Relaxed structures from a DFT study of a regular Si-Si bond near the interface of SiO2 on Si(001)

They can include metastable forms and reference structures, such as a clean host or a free molecule. Learned potentials proposed many of the starting structures, and made any amorphous part.

A reaction's end (FH7O86Si166), relaxed in HSE06:
260
Lattice="12.1738 0 0 0 12.1738 0 -0.3008 0.1299 29.8115" pbc="T T T"
O 0.944 8.33 0.034
Si 9.37 11.26 0.151
O 3.785 1.355 0.278
O 5.866 6.429 0.27
Si 2.44 8.955 0.427
O 10.387 10.069 0.527
Si 2.232 0.917 0.584
Si 5.285 1.874 0.686
Si 4.458 5.657 0.678
Si 11.713 7.675 0.667
Si 7.121 10.61 0.681
Si 11.889 3.905 0.764
Si 7.429 6.747 0.789
Si 9.54 3.262 0.899
O 9.914 0.292 1.064
Si 2.305 10.981 1.713
Si 3.459 7.375 1.895
Si 6.096 0.09 1.983
Si 1.107 2.446 1.98
Si 4.85 3.76 2.006
Si 8.41 4.991 2.048
Si 12.082 5.866 2.016
Si 7.208 8.685 2.04
Si 10.896 9.428 1.967
Si 9.662 1.396 2.249
Si 0.504 10.421 3.196
Si 4.156 11.56 3.18
Si 2.946 3.167 3.291
Si 1.723 6.658 3.311
Si 5.301 8.037 3.28
Si 6.634 4.295 3.405
Si 10.23 5.565 3.415
Si 9.052 9.13 3.409
Si 7.802 0.7 3.467
Si 11.576 1.802 3.481
Si 3.541 1.245 4.564
Si 5.982 6.189 4.648
Si 1.1 8.564 4.587
Si 10.869 3.696 4.718
Si 2.367 4.919 4.73
Si 4.733 9.819 4.673
Si 8.442 10.993 4.724
Si 12.117 12.123 4.745
Si 7.198 2.504 4.8
Si 9.645 7.35 4.798
Si 1.777 0.629 6.025
Si 5.325 1.848 6.027
Si 4.196 5.541 6.049
Si 2.912 9.167 6.005
Si 6.584 10.384 6.04
Si 9.055 3.09 6.095
Si 0.523 4.314 6.058
Si 7.784 6.743 6.076
Si 11.508 7.983 6.058
Si 10.262 11.581 6.085
Si 5.975 0.04 7.394
Si 9.662 1.252 7.42
Si 1.136 2.466 7.381
Si 4.77 3.688 7.389
Si 8.419 4.916 7.429
Si -0.073 6.141 7.407
Si 3.559 7.361 7.394
Si 7.194 8.569 7.425
Si 10.867 9.771 7.446
Si 2.347 10.986 7.395
Si 7.813 0.652 8.745
Si 2.951 3.088 8.746
Si 11.489 1.874 8.757
Si 6.591 4.281 8.767
Si 10.265 5.531 8.757
Si 1.748 6.733 8.762
Si 5.38 7.947 8.78
Si 9.03 9.154 8.787
Si 0.523 10.41 8.772
Si 4.163 11.587 8.758
Si -0.085 0.068 10.126
Si 3.553 1.258 10.1
Si 7.224 2.47 10.122
Si 10.891 3.706 10.116
Si 2.367 4.906 10.119
Si 5.979 6.101 10.139
Si 9.631 7.312 10.141
Si 1.117 8.559 10.098
Si 4.776 9.778 10.121
Si 8.424 11.009 10.107
Si 5.384 1.855 11.45
Si 2.941 9.147 11.445
Si 1.737 0.673 11.486
Si 9.056 3.112 11.469
Si 0.563 4.285 11.477
Si 4.164 5.502 11.524
Si 7.809 6.683 11.511
Si 11.473 7.934 11.459
Si 6.601 10.407 11.464
Si 10.249 11.637 11.458
Si 5.99 0.06 12.829
Si 9.671 1.306 12.822
Si -0.039 6.11 12.808
Si 7.181 8.557 12.781
Si 10.826 9.776 12.763
Si 2.324 10.97 12.766
Si 1.179 2.492 12.896
Si 4.8 3.645 12.851
Si 8.44 4.869 12.92
Si 3.525 7.355 12.851
Si 8.983 9.207 14.108
Si 0.494 10.329 14.084
Si 4.135 11.562 14.123
Si 7.822 0.758 14.162
Si 11.488 1.905 14.21
Si 10.353 5.513 14.182
Si 1.731 6.703 14.244
Si 5.369 7.986 14.155
Si 3.045 3.018 14.286
Si 6.573 4.228 14.279
Si 9.718 7.41 15.417
Si 8.368 11.073 15.427
Si -0.104 12.155 15.413
Si 5.974 6.171 15.478
Si 4.77 9.792 15.533
Si 3.588 1.104 15.621
Si 10.918 3.712 15.635
Si 2.498 4.9 15.595
Si 1.049 8.551 15.551
Si 7.142 2.398 15.752
Si 7.943 6.604 16.633
Si 10.278 11.436 16.715
Si 1.775 0.102 16.795
Si 2.833 9.358 16.807
Si 6.436 10.934 16.759
Si 8.882 3.567 16.887
Si 0.682 4.317 16.921
Si 11.247 8.462 16.872
Si 5.53 1.044 16.996
Si 4.306 5.575 16.998
O 8.292 5.08 17.113
O 10.732 9.956 17.241
O 2.325 10.824 17.309
O 0.382 5.767 17.592
H 4.793 4.351 17.699
H 10.035 0.143 17.887
O 7.853 7.644 17.886
O 3.084 8.423 18.142
O 1.269 0.766 18.191
O 1.062 3.346 18.178
O 6.876 10.166 18.155
O 9.208 3.125 18.43
O 11.339 7.839 18.377
Si 4.157 7.301 18.633
Si 11.704 6.345 18.832
Si 7.032 8.687 18.794
O 5.549 8.07 18.943
Si 1.594 2.09 19.037
O 10.366 5.474 19.004
Si 4.607 1.325 19.211
O 3.204 2.18 19.238
Si 9.67 4.152 19.604
O 4.312 12.011 19.824
O 3.74 6.711 20.11
O 5.636 2.097 20.196
O 0.428 6.335 20.153
O 7.835 8.83 20.184
O 0.793 1.971 20.438
O 10.771 3.398 20.473
O 8.424 4.637 20.481
H 2.132 10.985 20.622
O 6.099 5.73 20.816
O 10.595 0.864 21.129
O 8.01 1.47 21.116
H 2.44 7.936 21.057
O 8.701 11.15 21.123
Si 3.466 11.368 21.075
Si 11.544 2.186 21.17
Si 4.711 6.342 21.374
Si 6.551 2.014 21.525
Si 8.121 9.695 21.518
Si 7.277 4.913 21.555
Si 0.556 6.96 21.63
Si 9.122 0.431 21.658
O 1.752 8.034 21.719
O 4.226 10.076 21.68
O 11.353 7.7 22.005
O 6.711 3.507 22.119
O 3.362 0.306 22.248
O 5.044 7.674 22.212
O 3.993 5.206 22.264
O 6.729 9.779 22.322
O 9.211 9.037 22.487
O 0.768 5.701 22.622
Si 5.239 9.23 22.595
O 5.864 1.069 22.656
O 11.786 2.645 22.701
O 7.771 5.797 22.822
Si 4.341 1.119 23.232
O 3.88 2.659 23.152
O 9.978 4.55 23.194
Si 10.42 8.255 23.181
O 9.075 0.496 23.274
Si 3.862 4.212 23.532
Si 11.016 3.495 23.839
Si 9.001 5.648 23.86
O 9.786 7.037 24.043
Si 1.079 5.314 24.147
O 2.45 4.497 24.241
O 11.305 9.159 24.195
O 4.984 9.399 24.193
O 11.377 0.257 24.439
Si 9.909 0.906 24.585
O 5.032 4.503 24.614
O 4.266 0.471 24.721
O 10.12 2.5 24.739
O -0.083 4.329 24.711
O 1.175 6.667 25.005
O 1.741 11.975 25.005
O 4.798 7.032 25.159
O 8.535 5.159 25.325
Si 5.431 8.486 25.459
O 7.057 8.472 25.59
Si 0.257 12.152 25.617
Si 4.943 5.573 25.821
Si 11.2 9.365 25.807
Si 3.121 12.275 25.807
O 9.183 0.365 25.898
O 9.609 9.365 26.068
O -0.247 10.745 26.282
Si 1.15 7.371 26.454
O 2.282 8.524 26.503
O 0.345 1.304 26.586
O 11.894 8.126 26.601
Si 8.095 9.225 26.586
Si 7.769 4.991 26.716
O 3.698 5.177 26.748
O 6.305 5.646 26.667
O 2.93 1.385 26.782
O 7.517 10.716 26.803
O 3.347 11.002 26.77
O 4.827 8.961 26.889
O 7.537 3.452 27.119
Si 8.352 12.05 27.173
Si 3.337 9.471 27.279
Si 1.573 1.92 27.496
O 1.414 6.195 27.553
O 7.338 0.995 27.68
O 1.776 3.541 27.669
Si 2.506 5.004 27.814
O 8.589 5.761 27.937
O 8.18 8.406 27.972
Si 7.294 2.448 28.383
O 9.349 11.699 28.395
O 1.259 1.21 28.918
Si 8.705 7.165 28.858
O 3.002 9.362 28.862
H 7.584 5.04 28.958
O 5.862 2.333 29.159
H -0.171 4.287 29.173
F 6.828 4.583 29.321
O 3.199 5.246 29.26
H 6.036 10.476 29.257
O 8.565 2.696 29.364
O 10.245 7.402 29.352

A reaction's end (FH7O86Si166), relaxed in HSE06:
260
Lattice="12.1738 0 0 0 12.1738 0 -0.3008 0.1299 29.8115" pbc="T T T"
O 1.177 8.376 0.037
Si 9.347 11.257 0.149
O 3.81 1.37 0.207
H 9.116 7.08 0.263
O 5.644 5.897 0.374
O 10.367 10.039 0.428
Si 2.258 0.927 0.545
Si 11.949 7.68 0.548
Si 2.629 9.012 0.472
Si 5.277 1.912 0.707
Si 7.07 6.627 0.66
Si 7.091 10.579 0.652
Si 11.892 3.895 0.773
Si 4.146 5.441 0.817
Si 9.546 3.242 0.917
O 9.899 0.221 1.144
Si 2.342 11.01 1.727
Si 10.913 9.368 1.837
Si 8.318 4.981 1.896
Si 6.091 0.085 1.952
Si 1.083 2.403 1.976
Si 12.082 5.884 1.982
Si 3.447 7.349 1.957
Si 7.121 8.595 1.954
Si 4.703 3.642 2.152
Si 9.642 1.373 2.28
Si 0.481 10.397 3.142
Si 4.162 11.574 3.194
Si 10.157 5.575 3.303
Si 1.682 6.656 3.343
Si 5.286 7.995 3.314
Si 9.03 9.05 3.284
Si 2.84 3.07 3.405
Si 6.59 4.29 3.366
Si 7.771 0.683 3.466
Si 11.558 1.773 3.485
Si 3.503 1.184 4.638
Si 1.06 8.565 4.586
Si 8.419 10.925 4.648
Si 10.824 3.705 4.653
Si 5.965 6.153 4.663
Si 9.607 7.324 4.747
Si 4.711 9.803 4.669
Si 12.093 12.079 4.727
Si 7.163 2.501 4.778
Si 2.321 4.905 4.754
Si 5.308 1.839 6.038
Si 0.459 4.306 6.046
Si 11.46 7.964 6.034
Si 2.883 9.152 5.999
Si 6.576 10.354 6.016
Si 10.223 11.534 6.043
Si 1.729 0.569 6.055
Si 9.031 3.078 6.061
Si 4.168 5.513 6.055
Si 7.771 6.721 6.067
Si 9.634 1.224 7.377
Si 1.09 2.445 7.363
Si 4.743 3.669 7.4
Si 8.402 4.893 7.418
Si 12.059 6.131 7.4
Si 3.533 7.343 7.387
Si 7.173 8.545 7.416
Si 10.829 9.745 7.432
Si 2.316 10.944 7.419
Si 5.968 12.189 7.378
Si 7.799 0.633 8.731
Si 11.451 1.845 8.74
Si 2.911 3.067 8.735
Si 4.149 11.566 8.749
Si 6.572 4.265 8.764
Si 10.236 5.512 8.758
Si 1.717 6.713 8.751
Si 5.356 7.929 8.772
Si 9.002 9.133 8.785
Si 0.484 10.372 8.775
Si 12.061 0.045 10.117
Si 3.53 1.238 10.088
Si 7.207 2.45 10.113
Si 10.865 3.681 10.107
Si 2.338 4.886 10.111
Si 5.959 6.085 10.135
Si 9.605 7.294 10.144
Si 1.088 8.531 10.101
Si 4.759 9.759 10.118
Si 8.404 10.992 10.102
Si 5.363 1.838 11.439
Si 2.92 9.129 11.438
Si 1.714 0.652 11.476
Si 9.034 3.094 11.468
Si 0.537 4.262 11.472
Si 4.14 5.482 11.515
Si 7.785 6.666 11.513
Si 11.448 7.909 11.465
Si 6.583 10.391 11.463
Si 10.228 11.615 11.458
Si 9.654 1.288 12.819
Si 4.784 3.628 12.844
Si -0.06 6.085 12.811
Si 3.506 7.337 12.845
Si 7.164 8.541 12.784
Si 10.81 9.757 12.767
Si 2.304 10.954 12.76
Si 5.97 12.219 12.825
Si 1.161 2.472 12.891
Si 8.418 4.853 12.921
Si 8.969 9.187 14.112
Si 0.481 10.313 14.088
Si 4.113 11.546 14.119
Si 7.804 0.746 14.158
Si 11.47 1.883 14.209
Si 10.332 5.493 14.187
Si 1.716 6.685 14.243
Si 5.348 7.97 14.156
Si 3.031 3 14.28
Si 6.552 4.215 14.281
Si 9.707 7.393 15.426
Si 8.353 11.06 15.421
Si -0.116 12.138 15.421
Si 5.955 6.16 15.486
Si 4.748 9.778 15.532
Si 3.572 1.089 15.62
Si 10.901 3.691 15.635
Si 2.496 4.885 15.59
Si 1.041 8.535 15.554
Si 7.129 2.386 15.752
Si 7.926 6.595 16.639
Si 6.417 10.927 16.745
Si 10.261 11.418 16.716
Si 1.765 0.087 16.806
Si 2.822 9.338 16.823
Si 8.867 3.557 16.897
Si 0.675 4.298 16.903
Si 11.243 8.447 16.878
Si 5.518 1.035 16.993
Si 4.293 5.564 17.018
O 8.273 5.069 17.115
O 10.712 9.936 17.243
O 2.311 10.806 17.32
O 0.371 5.759 17.55
H 4.785 4.335 17.706
H 10.014 0.123 17.889
O 7.835 7.638 17.89
O 6.854 10.163 18.14
O 1.273 0.761 18.202
O 1.063 3.34 18.168
O 3.078 8.404 18.16
O 9.197 3.126 18.443
O 11.364 7.83 18.384
Si 4.153 7.289 18.669
Si 11.721 6.326 18.813
Si 7.022 8.693 18.793
Si 1.601 2.092 19.037
O 10.372 5.471 18.98
O 5.543 8.072 18.963
Si 4.617 1.331 19.218
O 3.212 2.183 19.233
Si 9.674 4.161 19.605
O 4.332 12.024 19.851
O 0.471 6.269 20.116
O 5.65 2.12 20.188
O 3.754 6.713 20.162
O 7.842 8.876 20.166
O 0.808 1.991 20.443
O 10.781 3.415 20.472
O 8.443 4.669 20.489
H 2.175 10.991 20.697
O 6.123 5.769 20.834
H 2.434 7.978 21.044
O 8.035 1.502 21.093
Si 3.504 11.413 21.131
O 10.622 0.897 21.173
Si 11.567 2.222 21.186
O 8.736 11.188 21.154
Si 4.748 6.378 21.424
Si 6.577 2.042 21.511
Si 8.166 9.719 21.505
Si 7.3 4.944 21.568
Si 0.59 6.917 21.587
O 1.69 8.092 21.64
Si 9.139 0.477 21.68
O 4.285 10.16 21.788
O 11.332 7.538 21.971
O 6.732 3.532 22.115
O 5.071 7.729 22.231
O 3.387 0.402 22.254
O 6.8 9.792 22.348
O 4.086 5.261 22.38
O 9.285 9.025 22.409
O 5.906 1.089 22.644
O 0.926 5.694 22.588
Si 5.308 9.27 22.649
O 11.824 2.713 22.704
O 7.785 5.821 22.84
Si 10.46 8.22 23.127
O 3.979 2.716 23.234
O 10.001 4.607 23.216
O 9.059 0.592 23.296
Si 4.397 1.165 23.251
Si 3.949 4.261 23.644
Si 11.062 3.568 23.846
Si 9.002 5.681 23.897
O 11.429 9.139 24.05
Si 1.167 5.361 24.14
O 9.778 7.083 24.069
O 2.518 4.523 24.328
O 5.108 9.408 24.254
O 11.359 0.289 24.417
Si 9.915 0.986 24.601
O 4.328 0.478 24.723
O -0.032 4.417 24.696
O 10.186 2.569 24.76
O 5.08 4.536 24.771
O 1.784 12.057 24.922
O 1.278 6.744 24.951
O 8.51 5.175 25.343
O 4.868 7.063 25.27
Si 5.534 8.511 25.537
Si 0.297 12.188 25.541
Si 11.277 9.411 25.648
O 7.158 8.475 25.71
Si 3.147 0.125 25.775
O 9.672 9.549 25.788
O 9.166 0.505 25.928
Si 5.01 5.618 25.974
O -0.14 10.751 26.173
Si 1.18 7.41 26.419
O 0.359 1.305 26.548
O -0.254 8.168 26.475
Si 8.271 9.312 26.546
O 2.328 8.533 26.6
O 3.33 11.019 26.735
O 2.949 1.397 26.764
Si 7.872 5.121 26.822
O 6.381 5.727 26.8
O 7.598 10.761 26.817
O 3.771 5.24 26.935
O 4.9 9.042 26.927
Si 8.335 12.151 27.187
O 7.587 3.606 27.29
Si 3.401 9.512 27.306
Si 1.578 1.925 27.455
O 1.379 6.194 27.486
O 1.738 3.545 27.568
O 7.256 1.068 27.678
Si 2.44 5.001 27.821
O 8.886 5.907 27.833
O 8.724 8.575 27.903
Si 7.308 2.502 28.425
O 9.318 11.85 28.431
Si 9.269 7.263 28.66
O 1.268 1.232 28.889
F 6.896 7.242 28.937
O 3.178 9.448 28.912
O 10.857 7.401 28.976
H -0.184 4.235 29.171
H 6.024 10.504 29.208
O 5.915 2.595 29.272
O 8.578 2.651 29.405
O 2.889 5.13 29.374
